Relaxed structures: C2/m TaTe2(20-1) on Fm-3m Cu(110)

3 cells of TaTe2(20-1) on 12 of Cu(110), with [112] along [1-10]; the film is strained by +3.4% and −1.9% in the plane and −0.2% along its normal. The learned potential PET-MAD placed the film on the substrate, for up to three pairs of terminations. DFT then relaxed up to 6 Å on each side of the interface, with the rest of the substrate held and the rest of the film rigid, and the same atoms of each slab alone.

The interface (120 Cu, 18 Ta and 36 Te atoms), relaxed in r2SCAN+rVV10:
174
Lattice="-10.0957 0 0 -2.5239 -10.7081 0 0 0 38.4" pbc="T T F"
Cu -11.354 -8.925 7.235
Cu -8.83 -8.925 7.235
Cu -6.306 -8.925 7.235
Cu -3.782 -8.925 7.235
Cu -11.354 -5.356 7.235
Cu -8.83 -5.356 7.235
Cu -6.306 -5.356 7.235
Cu -3.782 -5.356 7.235
Cu -8.83 -1.787 7.235
Cu -6.306 -1.787 7.235
Cu -3.782 -1.787 7.235
Cu -1.258 -1.787 7.235
Cu -10.092 -7.141 8.37
Cu -7.568 -7.141 8.37
Cu -5.044 -7.141 8.37
Cu -2.52 -7.141 8.37
Cu -10.092 -3.571 8.37
Cu -7.568 -3.571 8.37
Cu -5.044 -3.571 8.37
Cu -2.52 -3.571 8.37
Cu -10.092 -0.002 8.37
Cu -7.568 -0.002 8.37
Cu -5.044 -0.002 8.37
Cu -2.52 -0.002 8.37
Cu -11.353 -8.923 9.667
Cu -8.829 -8.923 9.667
Cu -6.305 -8.923 9.667
Cu -3.781 -8.923 9.667
Cu -11.353 -5.354 9.667
Cu -8.829 -5.354 9.667
Cu -6.305 -5.354 9.667
Cu -3.781 -5.354 9.667
Cu -8.829 -1.784 9.667
Cu -6.305 -1.784 9.667
Cu -3.781 -1.784 9.667
Cu -1.257 -1.784 9.667
Cu -10.094 -7.139 10.902
Cu -7.57 -7.139 10.902
Cu -5.046 -7.139 10.902
Cu -2.523 -7.139 10.902
Cu -10.094 -3.57 10.902
Cu -7.57 -3.57 10.902
Cu -5.046 -3.57 10.902
Cu -2.523 -3.57 10.902
Cu -10.094 0 10.902
Cu -7.57 0 10.902
Cu -5.046 0 10.902
Cu -2.523 0 10.902
Cu -11.358 -8.924 12.141
Cu -8.834 -8.924 12.141
Cu -6.31 -8.924 12.141
Cu -3.786 -8.924 12.141
Cu -8.834 -5.354 12.141
Cu -6.31 -5.354 12.141
Cu -3.786 -5.354 12.141
Cu -1.262 -5.354 12.141
Cu -8.834 -1.785 12.141
Cu -6.31 -1.785 12.141
Cu -3.786 -1.785 12.141
Cu -1.262 -1.785 12.141
Cu -7.571 -10.701 13.404
Cu -10.102 -7.14 13.397
Cu -7.57 -7.139 13.407
Cu -5.044 -7.14 13.427
Cu -2.525 -7.141 13.415
Cu -10.101 -3.563 13.414
Cu -7.572 -3.567 13.396
Cu -5.048 -3.573 13.417
Cu -2.528 -3.565 13.416
Cu -7.574 0.001 13.406
Cu -2.522 0.001 13.42
Cu -0.006 -0.004 13.418
Cu -8.835 -8.919 14.647
Cu -8.84 -5.343 14.64
Cu -6.304 -1.775 14.635
Cu -11.371 -8.937 14.651
Cu -6.308 -8.922 14.664
Cu -3.783 -8.926 14.67
Cu -6.308 -5.362 14.652
Cu -3.782 -5.36 14.672
Cu -1.273 -5.351 14.654
Cu -8.842 -1.775 14.653
Cu -3.79 -1.783 14.657
Cu -1.267 -1.781 14.685
Cu -10.101 -10.707 15.906
Cu -7.567 -10.702 15.911
Cu -5.048 -10.702 15.942
Cu -2.524 -7.154 15.935
Cu -10.109 -7.149 15.868
Cu -7.58 -7.13 15.913
Cu -10.109 -3.557 15.937
Cu -5.048 -3.58 15.927
Cu -2.522 -3.567 15.932
Cu -7.57 -3.55 15.864
Cu -2.539 -10.706 15.96
Cu -5.045 -7.142 15.96
Cu -8.842 -5.347 17.131
Cu -6.289 -1.776 17.138
Cu -11.365 -8.96 17.177
Cu -8.837 -8.952 17.165
Cu -6.319 -8.894 17.189
Cu -3.812 -8.912 17.208
Cu -6.301 -5.352 17.174
Cu -3.791 -5.368 17.197
Cu -1.273 -5.359 17.167
Cu -8.86 -1.766 17.166
Cu -3.771 -1.79 17.163
Cu -1.258 -1.755 17.254
Cu -7.537 -3.539 18.25
Cu -10.128 -7.141 18.256
Cu -5.084 -10.667 18.406
Cu -2.557 -7.193 18.409
Cu -7.577 -7.12 18.361
Cu -10.073 -3.614 18.421
Cu -2.527 -3.575 18.39
Cu -5.019 -3.54 18.39
Cu -7.567 -0.064 18.356
Cu -5.032 -0.018 18.356
Cu -2.544 -10.632 18.508
Cu -5.091 -7.104 18.479
Te -1.816 -5.483 20.349
Te -1.057 -1.991 20.284
Te -9.05 -7.84 20.43
Te -8.367 -4.329 20.481
Te -6.396 -10.437 20.732
Te -2.589 -9.085 20.751
Te -7.538 -0.691 20.82
Te -4.754 -3.169 20.914
Te -5.421 -6.759 21.031
Ta -10.958 -7.151 22.368
Ta -8.033 -6.217 22.422
Ta -10.479 -3.952 22.41
Ta -2.736 -1.747 22.432
Ta -9.929 -0.732 22.41
Ta -8.597 -9.528 22.467
Ta -4.697 -9.185 22.457
Ta -3.437 -5.05 22.463
Ta -7.303 -2.883 22.467
Te -5.328 -1.208 23.8
Te -6.022 -4.804 23.936
Te -10.773 -9.534 24.006
Te -3.21 -7.269 24.05
Te -6.874 -8.262 24.082
Te -9.797 -5.876 24.447
Te -9.057 -2.416 24.424
Te -2.385 -3.607 24.462
Te -1.66 -0.157 24.479
Te -6.459 -10.338 27.274
Te -9.091 -8.018 27.319
Te -5.618 -6.769 27.274
Te -8.249 -4.449 27.319
Te -4.777 -3.2 27.274
Te -7.408 -0.879 27.319
Te -2.766 -9.191 27.798
Te -1.925 -5.622 27.798
Te -1.083 -2.052 27.798
Ta -8.55 -10.013 29.224
Ta -5.32 -8.701 29.177
Ta -7.709 -6.443 29.224
Ta -4.479 -5.132 29.177
Ta -6.867 -2.874 29.224
Ta -3.638 -1.563 29.177
Ta -10.904 -7.75 29.276
Ta -10.063 -4.18 29.276
Ta -9.222 -0.611 29.276
Te -3.37 -7.257 30.681
Te -2.528 -3.687 30.681
Te -1.687 -0.118 30.681
Te -7.127 -8.44 31.133
Te -6.286 -4.87 31.133
Te -5.445 -1.301 31.133
Te -10.631 -9.674 31.184
Te -9.789 -6.104 31.184
Te -8.948 -2.535 31.184

The strained slab of C2/m TaTe2(20-1) alone (18 Ta and 36 Te atoms), relaxed in r2SCAN+rVV10:
54
Lattice="-10.0957 0 0 -2.5239 -10.7081 0 0 0 24" pbc="T T F"
Te -2.559 -9.084 6.689
Te -9.138 -7.854 6.739
Te -8.23 -4.213 6.706
Te -0.82 -1.832 6.695
Te -7.42 -0.689 6.685
Te -1.596 -5.479 6.903
Te -6.262 -10.204 7.238
Te -5.391 -6.645 7.235
Te -4.546 -3.061 7.255
Ta -7.959 -6.176 8.605
Ta -7.112 -2.579 8.648
Ta -8.844 -9.823 8.651
Ta -4.285 -8.764 8.734
Ta -11.266 -7.764 8.69
Ta -3.465 -5.186 8.75
Ta -10.229 -3.623 8.68
Ta -2.567 -1.561 8.728
Ta -9.468 -0.321 8.69
Te -6.866 -8.292 10.09
Te -6.024 -4.712 10.119
Te -5.147 -1.156 10.123
Te -9.838 -5.891 10.435
Te -3.157 -7.144 10.643
Te -2.265 -3.528 10.608
Te -8.879 -2.293 10.649
Te -3.973 -10.682 10.658
Te -10.593 -9.521 10.664
Te -6.361 -10.32 13.449
Te -5.52 -6.751 13.449
Te -4.678 -3.181 13.449
Te -8.992 -8 13.495
Te -8.151 -4.43 13.495
Te -7.31 -0.861 13.495
Te -2.668 -9.173 13.974
Te -1.826 -5.603 13.974
Te -0.985 -2.034 13.974
Ta -8.451 -9.994 15.4
Ta -5.222 -8.683 15.352
Ta -7.61 -6.425 15.4
Ta -4.38 -5.114 15.352
Ta -6.769 -2.856 15.4
Ta -3.539 -1.544 15.352
Ta -10.806 -7.731 15.452
Ta -9.965 -4.162 15.452
Ta -9.123 -0.593 15.452
Te -3.271 -7.238 16.857
Te -2.43 -3.669 16.857
Te -1.589 -0.1 16.857
Te -7.029 -8.421 17.308
Te -6.188 -4.852 17.308
Te -5.346 -1.283 17.308
Te -10.532 -9.655 17.36
Te -9.691 -6.086 17.36
Te -8.85 -2.516 17.36
